Relaxed surfaces of Zr3TlS2C2 (R-3m)

Miller indices refer to the conventional cell with roughly a = 3.5 Å, c = 39.9 Å. A slab's termination, or an adsorbate's site, needn't be the most stable one. Unless it was free, the lattice is the bulk crystal's, which may come from another functional.

A (0001) slab (4 C, 4 S, 2 Tl and 6 Zr atoms), relaxed in r2SCAN:
16
Lattice="3.4484 0 0 0 5.9729 0 0 0 28.5994" pbc="T T F"
Tl 0 5.908 8.019
S 1.724 1.017 10.019
S 0 3.958 10.034
Zr 0 1.996 11.716
Zr 1.724 4.97 11.691
C 0 0.004 12.92
C 1.724 2.983 12.922
Zr 1.724 0.995 14.3
Zr 0 3.982 14.3
C 0 1.987 15.68
C 1.724 4.981 15.678
Zr 1.724 2.994 16.909
Zr 0 5.968 16.883
S 1.724 0.974 18.58
S 0 4.006 18.565
Tl 0 2.056 20.581

A (0001) slab (2 C, 2 S, 1 Tl and 3 Zr atoms), relaxed in r2SCAN with the first 3 atoms held:
8
Lattice="3.4484 0 0 -1.7242 2.9864 0 0 0 26.0625" pbc="T T F"
Zr 0 1.991 11.687
C 0 0 12.926
Zr 1.724 0.995 14.3
Tl 0 0 7.587
S 1.724 0.995 10.018
C 0 1.991 15.624
Zr 0 0 16.962
S 1.724 0.995 18.517
